Relaxed point defects in CaMg2As2 (P-3m1)

Each is one defect in a periodic cell, named by the atoms that it adds and removes. Nearby atoms may have rearranged, and its site needn't be the most stable one. Unless it was free, the lattice is the bulk crystal's, which may come from another functional.

One interstitial Mg atom (As38Ca19Mg39, charge +2), relaxed in r2SCAN+rVV10:
96
Lattice="10.8375 -3.7542 -7.0863 -2.1675 11.2626 -7.0863 13.005 0 7.0863" pbc="T T T"
Mg 10.996 6.16 -11.649
Mg 8.672 7.506 -10.635
Mg 10.852 1.235 -9.691
Mg 13.029 4.992 -9.696
Mg 8.672 4.818 -9.618
Mg 6.35 8.856 -9.608
As 12.999 2.509 -8.869
As 6.578 6.296 -8.949
As 10.773 6.298 -8.948
As 15.159 6.258 -8.861
As 8.671 2.42 -8.831
Ca 8.669 -0.011 -7.094
Ca 13.009 0.024 -7.109
Ca 6.501 3.729 -7.063
Ca 15.15 3.736 -7.101
Ca 10.841 3.764 -7.078
Ca 4.345 7.495 -7.079
Ca 13.024 7.522 -7.058
Ca 17.323 7.494 -7.114
Ca 8.674 7.512 -7.02
As 17.269 4.96 -5.35
As 6.512 1.244 -5.302
As 15.16 1.236 -5.314
As 10.839 1.333 -5.342
As 4.345 4.998 -5.326
As 8.669 5.01 -5.32
As 12.994 5.016 -5.321
As 2.237 8.717 -5.349
As 6.504 8.76 -5.321
As 10.843 8.766 -5.318
As 15.189 8.758 -5.311
As 8.738 -2.545 -5.224
As 12.932 -2.543 -5.222
As 21.674 5.084 -5.232
Mg 10.838 -1.063 -4.552
Mg 19.345 6.16 -4.567
Mg 6.483 -1.239 -4.475
Mg 15.193 -1.235 -4.474
Mg 4.332 2.501 -4.487
Mg 8.658 2.519 -4.481
Mg 13.024 2.521 -4.483
Mg 17.335 2.476 -4.494
Mg 2.173 6.228 -4.498
Mg 6.502 6.254 -4.487
Mg 10.837 6.262 -4.483
Mg 15.154 6.259 -4.489
Mg 4.355 10.022 -4.491
Mg 8.67 10.013 -4.49
Mg 17.361 -2.506 -2.597
Mg 19.491 1.233 -2.603
Mg 2.171 1.253 -2.599
Mg 6.5 1.28 -2.587
Mg 10.843 1.281 -2.596
Mg 15.18 1.277 -2.591
Mg 4.341 5.006 -2.599
Mg 8.673 5.002 -2.588
Mg 13.002 5.003 -2.588
Mg 17.322 4.988 -2.611
Mg 15.156 8.748 -2.594
Mg 6.498 8.753 -2.592
Mg 10.84 8.757 -2.596
Mg 13.167 -2.406 -2.517
As 10.841 -1.328 -1.852
As 19.521 -1.263 -1.765
As 0.004 2.497 -1.766
As 4.328 2.509 -1.76
As 8.68 2.492 -1.766
As 13.006 2.496 -1.767
As 17.354 2.517 -1.771
As 6.503 6.253 -1.779
As 10.84 6.262 -1.762
As 15.188 6.25 -1.772
As 8.668 10.004 -1.768
As 13.007 10.01 -1.765
As 6.437 -1.21 -1.737
As 15.246 -1.208 -1.735
Ca 4.328 0.013 -0.007
Ca 8.656 0.019 0.029
Ca 13.031 0.021 0.028
Ca 17.365 0.018 0.016
Ca 15.174 3.748 0.007
Ca 6.504 3.76 -0.006
Ca 10.839 3.754 0
Ca 8.647 7.487 -0.028
Ca 13.022 7.49 -0.028
As 10.838 1.247 1.763
As 6.49 1.258 1.773
As 15.174 1.255 1.779
As 8.672 5.012 1.768
As 12.998 5.017 1.767
Mg 15.18 -1.246 2.592
Mg 8.675 2.505 2.589
Mg 13.004 2.506 2.589
Mg 10.835 6.228 2.597
Mg 10.84 1.246 4.483
Ca 13.004 -0.004 7.02

As in place of one Mg atom (As39Ca19Mg37, charge +3), relaxed in r2SCAN+rVV10:
95
Lattice="10.8375 -3.7542 -7.0863 -2.1675 11.2626 -7.0863 13.005 0 7.0863" pbc="T T T"
Mg 10.791 6.213 -11.544
Mg 10.846 1.243 -9.694
Mg 8.67 4.971 -9.673
Mg 13.022 5.007 -9.694
Mg 6.426 8.698 -9.573
As 13.008 2.512 -8.856
As 10.843 6.243 -8.856
As 15.184 6.238 -8.887
As 8.685 2.49 -8.847
As 6.514 6.228 -8.84
Ca 8.63 0.015 -7.161
Ca 13.05 0.031 -7.158
Ca 10.851 3.799 -7.155
Ca 17.282 7.458 -7.177
Ca 6.505 3.73 -7.08
Ca 15.186 3.754 -7.097
Ca 8.681 7.407 -7.056
Ca 4.314 7.483 -7.067
Ca 13.043 7.483 -7.07
As 6.524 8.749 -5.365
As 10.849 8.752 -5.357
As 6.501 1.249 -5.306
As 15.188 1.273 -5.313
As 8.705 4.939 -5.308
As 4.333 5.016 -5.308
As 12.992 4.957 -5.312
As 21.673 5 -5.314
As 17.375 5.055 -5.316
As 15.226 8.734 -5.316
As 2.144 8.805 -5.318
As 8.822 -2.419 -5.222
As 12.858 -2.41 -5.221
As 10.844 1.073 -5.21
Mg 6.488 -1.2 -4.453
Mg 4.327 2.516 -4.487
Mg 17.369 2.531 -4.486
Mg 6.515 6.233 -4.498
Mg 10.85 6.242 -4.487
Mg 15.182 6.229 -4.48
Mg 2.153 6.268 -4.493
Mg 4.341 10.005 -4.508
Mg 8.681 10.011 -4.521
As 10.84 -1.252 -4.409
Mg 15.186 -1.172 -4.444
Mg 8.616 2.471 -4.436
Mg 13.076 2.486 -4.433
Mg 19.557 6.212 -4.446
Mg 17.342 -2.518 -2.598
Mg 2.164 1.247 -2.607
Mg 6.483 1.269 -2.577
Mg 15.213 1.278 -2.57
Mg 19.508 1.251 -2.606
Mg 4.345 5.017 -2.604
Mg 8.688 5.012 -2.584
Mg 13.003 5.006 -2.582
Mg 17.334 5.008 -2.585
Mg 6.522 8.743 -2.625
Mg 15.175 8.725 -2.599
Mg 10.841 8.754 -2.617
Mg 13.103 -2.544 -2.488
Mg 10.847 1.355 -2.474
As 10.842 -1.256 -1.903
As 19.513 -1.264 -1.782
As 6.496 -1.248 -1.77
As 15.202 -1.236 -1.756
As -0.003 2.496 -1.757
As 4.326 2.504 -1.76
As 8.654 2.507 -1.752
As 13.035 2.506 -1.751
As 17.361 2.512 -1.767
As 15.172 6.247 -1.769
As 6.515 6.258 -1.787
As 10.849 6.266 -1.78
As 8.673 10.012 -1.792
As 13.018 10.004 -1.786
Ca 4.379 -0.036 -0.076
Ca 10.835 11.204 -0.083
Ca 8.598 0.041 0.029
Ca 13.091 0.046 0.034
Ca 17.367 0.005 0.005
Ca 6.492 3.778 0.001
Ca 10.844 3.791 0.023
Ca 15.188 3.767 0.013
Ca 8.677 7.51 -0.014
Ca 13.004 7.505 0
As 10.827 1.245 1.73
As 6.438 1.256 1.773
As 15.186 1.255 1.777
As 8.668 5.008 1.772
As 13.008 5.003 1.777
Mg 15.201 -1.253 2.579
Mg 8.655 2.508 2.582
Mg 13.006 2.505 2.585
Mg 10.843 6.245 2.595
Mg 10.837 1.243 4.464

As in place of one Mg atom (As39Ca19Mg37, charge +2, atomic moments summing to 0.5 μB), relaxed in r2SCAN+rVV10:
95
Lattice="10.8375 -3.7542 -7.0863 -2.1675 11.2626 -7.0863 13.005 0 7.0863" pbc="T T T"
Mg 10.805 6.221 -11.549
Mg 10.841 1.247 -9.689
Mg 8.666 4.986 -9.676
Mg 13.019 5.008 -9.684
Mg 6.453 8.717 -9.603
As 13.002 2.511 -8.854
As 10.839 6.243 -8.852
As 15.184 6.251 -8.869
As 8.68 2.498 -8.847
As 6.509 6.242 -8.84
Ca 8.642 0.009 -7.136
Ca 13.036 0.025 -7.133
Ca 6.497 3.743 -7.078
Ca 10.847 3.79 -7.128
Ca 15.182 3.751 -7.089
Ca 8.671 7.44 -7.055
Ca 4.318 7.486 -7.064
Ca 13.028 7.493 -7.068
Ca 17.299 7.469 -7.14
As 8.737 -2.469 -5.255
As 12.943 -2.461 -5.255
As 6.499 1.249 -5.311
As 10.839 1.175 -5.251
As 15.18 1.264 -5.312
As 4.335 5.011 -5.301
As 8.694 4.967 -5.304
As 12.995 4.973 -5.309
As 17.357 5.038 -5.311
As 21.676 5.002 -5.316
As 15.21 8.746 -5.312
As 2.146 8.792 -5.313
As 6.511 8.757 -5.341
As 10.843 8.758 -5.336
Mg 6.485 -1.213 -4.461
Mg 15.192 -1.195 -4.454
Mg 4.331 2.511 -4.485
Mg 17.355 2.521 -4.485
Mg 6.508 6.245 -4.49
Mg 15.174 6.241 -4.479
Mg 19.539 6.213 -4.455
Mg 2.161 6.266 -4.491
Mg 10.848 6.252 -4.481
Mg 4.335 10.004 -4.495
Mg 8.675 10.012 -4.509
As 10.839 -1.251 -4.438
Mg 8.623 2.489 -4.448
Mg 13.058 2.497 -4.448
Mg 17.337 -2.508 -2.593
Mg 2.167 1.252 -2.597
Mg 6.494 1.261 -2.584
Mg 15.198 1.269 -2.578
Mg 19.505 1.251 -2.599
Mg 4.341 5.015 -2.595
Mg 8.679 5.011 -2.58
Mg 13.002 5.011 -2.58
Mg 17.335 5.005 -2.583
Mg 6.514 8.746 -2.609
Mg 15.171 8.736 -2.592
Mg 10.842 8.754 -2.603
Mg 13.068 -2.533 -2.515
Mg 10.843 1.319 -2.509
As 10.841 -1.256 -1.811
As 19.51 -1.264 -1.773
As 6.498 -1.25 -1.764
As 15.184 -1.241 -1.756
As 0.001 2.5 -1.754
As 4.335 2.502 -1.759
As 8.662 2.505 -1.753
As 13.022 2.506 -1.752
As 17.353 2.509 -1.767
As 15.174 6.249 -1.765
As 6.51 6.255 -1.775
As 10.84 6.262 -1.77
As 8.672 10.014 -1.781
As 13.016 10.012 -1.772
Ca 10.837 11.224 -0.051
Ca 4.37 -0.025 -0.045
Ca 8.623 0.031 0.028
Ca 13.061 0.033 0.034
Ca 17.351 0.009 0.003
Ca 6.501 3.773 0.011
Ca 10.839 3.782 0.026
Ca 15.189 3.766 0.016
Ca 8.67 7.505 -0.004
Ca 13.004 7.498 -0.006
As 6.464 1.249 1.776
As 10.828 1.248 1.752
As 15.179 1.253 1.785
As 8.667 5.012 1.778
As 13.008 5.011 1.778
Mg 15.191 -1.254 2.591
Mg 8.66 2.512 2.588
Mg 13.003 2.51 2.594
Mg 10.839 6.251 2.596
Mg 10.84 1.249 4.477

One interstitial Ca atom (As38Ca20Mg38, charge +2), relaxed in r2SCAN+rVV10:
96
Lattice="10.8375 -3.7542 -7.0863 -2.1675 11.2626 -7.0863 13.005 0 7.0863" pbc="T T T"
Mg 11.033 6.134 -11.671
Ca 8.67 7.508 -10.631
Mg 13.045 4.982 -9.693
Mg 8.667 4.768 -9.603
Mg 6.309 8.882 -9.588
As 13.001 2.501 -8.87
As 6.54 6.276 -8.946
As 10.804 6.276 -8.944
As 15.169 6.258 -8.868
As 8.668 2.392 -8.827
Ca 8.656 -0.016 -7.093
Ca 13.027 0.023 -7.107
Ca 6.481 3.73 -7.068
Ca 15.148 3.734 -7.106
Ca 10.852 3.77 -7.082
Ca 4.34 7.479 -7.083
Ca 13.032 7.51 -7.063
Ca 17.314 7.505 -7.112
Ca 8.673 7.513 -6.998
As 17.245 4.948 -5.356
As 2.257 8.701 -5.355
As 15.163 1.245 -5.316
As 6.508 1.252 -5.304
As 10.84 1.361 -5.347
As 4.34 4.996 -5.322
As 8.662 5.013 -5.33
As 12.995 5.016 -5.319
As 6.507 8.762 -5.326
As 10.842 8.765 -5.323
As 15.177 8.757 -5.306
As 8.705 -2.524 -5.23
As 12.968 -2.523 -5.228
As 21.672 5.039 -5.241
Mg 10.842 -1.015 -4.572
Mg 19.305 6.137 -4.59
Mg 6.464 -1.229 -4.481
Mg 15.211 -1.223 -4.484
Mg 4.33 2.502 -4.487
Mg 8.654 2.525 -4.484
Mg 13.03 2.526 -4.481
Mg 17.335 2.471 -4.494
Mg 2.171 6.22 -4.496
Mg 6.496 6.255 -4.489
Mg 10.835 6.258 -4.488
Mg 15.147 6.261 -4.486
Mg 4.36 10.023 -4.497
Mg 8.672 10.016 -4.489
Mg 17.365 -2.508 -2.602
Mg 19.483 1.227 -2.608
Mg 2.175 1.253 -2.599
Mg 6.501 1.287 -2.591
Mg 10.842 1.301 -2.59
Mg 15.178 1.281 -2.593
Mg 0.017 4.982 -2.604
Mg 4.341 5.005 -2.601
Mg 8.67 5.006 -2.595
Mg 12.999 5.003 -2.591
Mg 17.302 4.976 -2.603
Mg 15.149 8.747 -2.591
Mg 6.501 8.75 -2.593
Mg 10.836 8.754 -2.599
Mg 13.207 -2.383 -2.498
As 10.842 -1.286 -1.846
As 19.517 -1.263 -1.769
As 0.008 2.494 -1.758
As 4.331 2.511 -1.766
As 8.675 2.503 -1.769
As 13.009 2.502 -1.766
As 17.349 2.508 -1.772
As 6.502 6.252 -1.781
As 10.837 6.258 -1.771
As 15.177 6.25 -1.772
As 8.666 10.005 -1.764
As 13.001 10.008 -1.763
As 6.414 -1.194 -1.732
As 15.268 -1.195 -1.732
Ca 4.33 0.028 -0.005
Ca 8.663 0.032 0.028
Ca 13.025 0.032 0.031
Ca 17.366 0.019 0.018
Ca 15.173 3.747 0.005
Ca 6.502 3.761 -0.007
Ca 10.838 3.754 -0.001
Ca 8.651 7.475 -0.032
Ca 13.014 7.475 -0.029
As 10.839 1.25 1.77
As 6.498 1.257 1.77
As 15.175 1.255 1.78
As 8.667 5.005 1.763
As 13.001 5.004 1.768
Mg 15.175 -1.243 2.591
Mg 8.676 2.505 2.589
Mg 13.006 2.501 2.594
Mg 10.834 6.206 2.588
Mg 10.84 1.249 4.486
Ca 13.004 -0.006 6.996

One Mg vacancy (As38Ca19Mg37, charge -2), relaxed in r2SCAN+rVV10:
94
Lattice="10.8375 -3.7542 -7.0863 -2.1675 11.2626 -7.0863 13.005 0 7.0863" pbc="T T T"
Mg 10.862 6.293 -11.593
Mg 6.679 8.868 -9.82
Mg 10.83 1.258 -9.66
Mg 8.67 5.033 -9.677
Mg 12.977 5.012 -9.671
As 8.665 2.514 -8.861
As 12.999 2.504 -8.857
As 6.504 6.294 -8.874
As 10.827 6.307 -8.877
As 15.152 6.26 -8.845
Ca 15.145 3.75 -7.072
Ca 6.51 3.767 -7.085
Ca 10.824 3.775 -7.076
Ca 4.366 7.538 -7.11
Ca 8.663 7.526 -7.074
Ca 12.959 7.532 -7.1
Ca 17.331 7.523 -7.059
Ca 10.835 -3.656 -6.962
Ca 8.74 -0.035 -6.968
Ca 12.92 -0.046 -6.965
As 8.611 -2.528 -5.356
As 13.058 -2.535 -5.356
As 10.828 1.326 -5.362
As 15.16 1.246 -5.302
As 6.497 1.257 -5.309
As 4.332 5.004 -5.31
As 8.649 5.032 -5.293
As 12.999 5.033 -5.305
As 17.315 4.984 -5.306
As 21.669 5.009 -5.303
As 2.18 8.739 -5.309
As 6.483 8.759 -5.268
As 10.833 8.762 -5.266
As 15.133 8.772 -5.308
Mg 6.51 -1.282 -4.512
Mg 15.15 -1.291 -4.5
Mg 4.344 2.502 -4.479
Mg 8.702 2.51 -4.506
Mg 12.954 2.512 -4.509
Mg 17.321 2.489 -4.484
Mg 2.172 6.254 -4.483
Mg 6.489 6.264 -4.468
Mg 10.828 6.263 -4.472
Mg 15.16 6.273 -4.494
Mg 19.476 6.296 -4.506
Mg 4.325 10.014 -4.471
Mg 8.66 10.012 -4.476
Mg 12.822 -2.393 -2.73
Mg 10.833 1.048 -2.736
Mg 17.323 -2.49 -2.577
Mg 6.515 1.24 -2.595
Mg 15.145 1.239 -2.593
Mg 2.169 1.255 -2.565
Mg 19.512 1.251 -2.57
Mg 4.318 4.993 -2.571
Mg 8.663 4.985 -2.58
Mg 13.004 4.99 -2.591
Mg 17.352 5.015 -2.592
Mg 6.491 8.765 -2.566
Mg 10.835 8.77 -2.558
Mg 15.184 8.781 -2.588
As 6.541 -1.264 -1.797
As 15.136 -1.261 -1.781
As 19.498 -1.243 -1.756
As -0.002 2.51 -1.777
As 4.34 2.5 -1.768
As 8.695 2.479 -1.785
As 12.974 2.484 -1.787
As 17.332 2.503 -1.767
As 6.494 6.25 -1.752
As 10.836 6.25 -1.757
As 15.173 6.261 -1.774
As 8.664 10.011 -1.753
As 13.006 10.015 -1.754
As 10.833 -1.245 -1.544
Ca 4.347 -0.003 0.013
Ca 8.672 -0.005 0.011
Ca 12.99 -0.006 0.009
Ca 17.326 -0.005 0.006
Ca 6.498 3.73 0.003
Ca 10.832 3.712 -0.018
Ca 15.158 3.746 -0.006
Ca 8.67 7.513 0.017
Ca 13.007 7.52 0.012
As 6.519 1.253 1.793
As 10.837 1.262 1.816
As 15.171 1.259 1.792
As 8.662 5.002 1.784
As 13 5.008 1.778
Mg 15.158 -1.247 2.624
Mg 8.67 2.503 2.624
Mg 13.002 2.508 2.617
Mg 10.83 6.266 2.603
Mg 10.83 1.255 4.528
